Relaxed surfaces of EuNiIn2 (Cmcm)

Miller indices refer to the conventional cell with roughly a = 4.4 Å, b = 10.6 Å, c = 7.7 Å. A slab's termination, or an adsorbate's site, needn't be the most stable one. Unless it was free, the lattice is the bulk crystal's, which may come from another functional.

A (112) slab (6 Eu, 12 In and 6 Ni atoms, net moment 42 μB), relaxed in RPBE:
24
Lattice="5.8588 0 0 -2.4952 11.3566 0 0 0 22.604" pbc="T T F"
In 3.223 1.237 7.705
Eu -0.571 4.04 8.219
In -0.636 7.614 8.186
Ni -0.497 10.284 8.212
Eu 2.335 9.467 8.388
In 2.431 5.939 8.468
Ni 2.24 3.317 9.175
In 0.594 0.976 9.275
Ni 3.643 7.42 10.53
In -0.661 9.713 10.74
Eu 3.549 1.291 11.202
In 3.534 4.687 11.16
In 0.643 3.165 11.444
Eu 0.628 6.56 11.402
In 2.343 9.495 11.864
Ni 0.534 0.431 12.074
In 3.583 6.875 13.329
Ni 1.937 4.535 13.429
In 1.746 1.913 14.136
Eu -0.653 9.741 14.216
In 4.813 0.237 14.418
Eu 4.748 3.811 14.385
Ni 2.179 8.924 14.392
In 0.954 6.614 14.899

A (112) slab with N added as an adsorbate (6 Eu, 12 In, 1 N and 6 Ni atoms, net moment 41.7 μB), relaxed in RPBE with the first 14 atoms held:
25
Lattice="5.8588 0 0 -2.4952 11.3566 0 0 0 22.604" pbc="T T F"
In 3.223 1.237 6.455
In -0.636 7.614 6.936
Eu -0.571 4.04 6.969
Ni -0.497 10.284 6.962
Eu 2.335 9.467 7.138
In 2.431 5.939 7.218
Ni 2.24 3.317 7.925
In 0.594 0.976 8.025
Ni 3.643 7.42 9.28
In -0.661 9.713 9.49
In 3.534 4.687 9.91
Eu 3.549 1.291 9.952
In 0.643 3.165 10.194
Eu 0.628 6.56 10.152
In 2.348 9.501 10.632
Ni 0.507 0.43 10.764
In 3.555 6.838 12.099
Ni 1.929 4.456 12.19
In 1.722 1.706 12.837
Eu -0.676 9.679 12.956
Ni 2.148 8.869 13.144
In 4.809 0.154 13.294
Eu 4.707 3.711 13.273
N 0.918 4.532 13.655
In 0.838 6.706 13.843

A (112) slab with N added as an adsorbate (6 Eu, 12 In, 1 N and 6 Ni atoms, net moment 41.9 μB), relaxed in RPBE with the first 14 atoms held:
25
Lattice="5.8588 0 0 -2.4952 11.3566 0 0 0 22.604" pbc="T T F"
In 3.223 1.237 6.455
In -0.636 7.614 6.936
Eu -0.571 4.04 6.969
Ni -0.497 10.284 6.962
Eu 2.335 9.467 7.138
In 2.431 5.939 7.218
Ni 2.24 3.317 7.925
In 0.594 0.976 8.025
Ni 3.643 7.42 9.28
In -0.661 9.713 9.49
In 3.534 4.687 9.91
Eu 3.549 1.291 9.952
In 0.643 3.165 10.194
Eu 0.628 6.56 10.152
In 2.333 9.509 10.6
Ni 0.547 0.401 10.762
In 3.745 7.03 12.064
Ni 1.97 4.406 12.188
In 1.753 1.839 12.824
Eu -0.507 9.812 12.997
Ni 2.374 9.112 13.141
In 4.898 0.387 13.232
Eu 4.808 4.04 13.347
N 2.877 5.368 13.408
In 1.288 6.861 14.044
